Relaxed point defects in Ta3Ge (P42/n)

Each is one defect in a periodic cell, named by the atoms that it adds and removes. Nearby atoms may have rearranged, and its site needn't be the most stable one. Unless it was free, the lattice is the bulk crystal's, which may come from another functional.

One interstitial S atom (Ge16STa48), relaxed in r2SCAN with the lattice free:
65
Lattice="-0.0076 -0.1002 10.5599 10.2325 -0.0411 5.2721 0.0051 10.2912 5.1803" pbc="T T T"
Ta 2.735 1.028 2.509
Ge 0.444 2.247 2.797
Ta 5.481 0.654 4.065
Ge 2.211 4.66 5.002
Ge 2.844 0.462 5.132
S 6.514 2.613 5.308
Ta 1.01 2.376 5.419
Ta 4.04 2.795 5.354
Ta 3.418 6.658 6.346
Ta 1.707 8.706 6.315
Ta 0.371 5.768 6.427
Ta 9.629 0.315 6.648
Ta 5.745 4.743 6.575
Ta 8.677 3.41 6.742
Ta 6.746 1.36 7.151
Ta 2.337 4.05 7.676
Ge 5.58 7.404 7.655
Ta 2.71 0.957 7.798
Ta 7.839 6.147 7.996
Ge 0.436 2.221 8.073
Ge 4.619 2.802 8.056
Ta 1.537 6.806 8.981
Ta 3.56 8.584 8.976
Ta 4.476 5.496 9.06
Ta 0.644 9.896 9.069
Ta 9.819 4.447 9.22
Ta 5.412 0.499 9.388
Ta 6.783 3.489 9.382
Ta 8.552 1.455 9.464
Ge 2.258 4.623 10.291
Ta 6.139 7.502 10.315
Ta 9.211 7.802 10.299
Ge 2.765 0.394 10.418
Ta 4.013 2.658 10.643
Ge 7.931 5.551 10.639
Ge 7.425 9.745 10.617
Ta 0.966 2.371 10.675
Ta 3.387 6.684 11.593
Ta 1.664 8.708 11.631
Ta 0.368 5.738 11.7
Ta 4.711 9.573 11.709
Ta 5.628 4.748 11.762
Ta 8.699 3.378 11.95
Ta 9.552 0.294 11.971
Ta 6.621 1.625 11.979
Ta 2.284 4.012 12.93
Ge 5.557 7.363 12.926
Ge 9.82 7.993 12.896
Ta 7.937 6.227 13.211
Ge 4.585 2.815 13.26
Ta 7.517 9.132 13.274
Ta 6.823 3.959 14.18
Ta 4.351 5.496 14.309
Ta 1.503 6.751 14.25
Ta 3.51 8.523 14.259
Ta 0.573 9.834 14.357
Ta 9.877 4.461 14.497
Ta 8.462 1.522 14.619
Ta 6.114 7.396 15.584
Ta 9.207 7.837 15.556
Ge 8.011 5.567 15.932
Ge 7.343 9.694 15.924
Ta 4.69 9.532 16.997
Ge 9.712 7.913 18.199
Ta 7.45 9.172 18.543
